Relaxed structures from a DFT study of a free-standing (111) film of 5 cation layers cut from monoclinic (P21/c) ZrO2; at +3% biaxial strain, bare

They can include metastable forms, forms that only their symmetry keeps from distorting, and reference structures, such as a clean host or a free molecule. Many lattices were held, and may come from another functional. Learned potentials proposed many of the starting structures, and made any amorphous part.

A bulk crystal (ZrO2), relaxed in r2SCAN+rVV10 with the lattice of the film's plane held:
{"group": "P-1", "cell": {"a": 5.224, "b": 5.281, "c": 5.368, "alpha": 92.08, "beta": 100.95, "gamma": 91.86}, "sites": [["O", "2i", 0.064, 0.3281, 0.3455], ["O", "2i", 0.0649, 0.1719, 0.8496], ["O", "2i", 0.45, 0.7443, 0.9769], ["O", "2i", 0.4555, 0.7567, 0.4747], ["Zr", "2i", 0.27, 0.4527, 0.7083], ["Zr", "2i", 0.2808, 0.0419, 0.2093]]}

A film (40 O and 20 Zr atoms), relaxed in r2SCAN+rVV10:
60
Lattice="7.5482 0 0 -3.2441 6.9453 0 0 0 27.2" pbc="T T F"
O -0.961 6.237 6.999
O -0.087 1.107 7.297
O 2.01 5.479 7.285
O 3.642 2.145 7.458
Zr 1.929 1.024 7.888
Zr 5.734 0.497 7.996
Zr 3.478 4.104 8.222
Zr 0.085 4.994 8.175
O 1.506 3.285 8.605
O -1.939 4.169 8.565
O 0.388 6.812 9.065
O 3.487 6.109 9.205
O 5.896 1.608 9.709
O 1.386 0.952 9.922
O 3.597 3.491 10.147
O 0.019 4.499 10.32
Zr 5.694 3.468 10.566
Zr 1.608 2.972 10.741
Zr 7.022 0.194 10.943
Zr -0.253 6.695 11.067
O -2.183 5.684 11.361
O 1.81 6.673 11.508
O -0.229 2.224 11.714
O 2.771 1.576 11.954
O 2.087 4.042 12.458
O 5.103 3.351 12.661
O -0.173 5.836 12.981
O 3.816 6.824 13.103
Zr 1.891 5.832 13.429
Zr -2.15 5.332 13.514
Zr 3.195 2.618 13.686
Zr -0.846 2.117 13.771
O 4.778 1.124 14.097
O 1.219 2.112 14.219
O 3.492 4.598 14.539
O -1.04 3.907 14.741
O -1.724 6.373 15.246
O 1.275 5.724 15.486
O 6.784 1.276 15.691
O 3.23 2.265 15.839
Zr 1.3 1.254 16.133
Zr 4.816 0.808 16.258
Zr -0.562 4.977 16.458
Zr 2.901 4.48 16.635
O 1.028 3.449 16.88
O 4.997 4.458 17.052
O 2.905 0.052 17.277
O 2.699 6.341 17.491
O 5.108 1.839 17.995
O 0.659 1.135 18.135
O 2.986 3.779 18.635
O -0.459 4.663 18.594
Zr 0.961 2.952 19.025
Zr 5.118 3.845 18.978
Zr 6.103 0.506 19.204
Zr -0.884 6.925 19.311
O -2.595 5.802 19.743
O -0.963 2.469 19.915
O 1.133 6.841 19.902
O 2.008 1.712 20.201
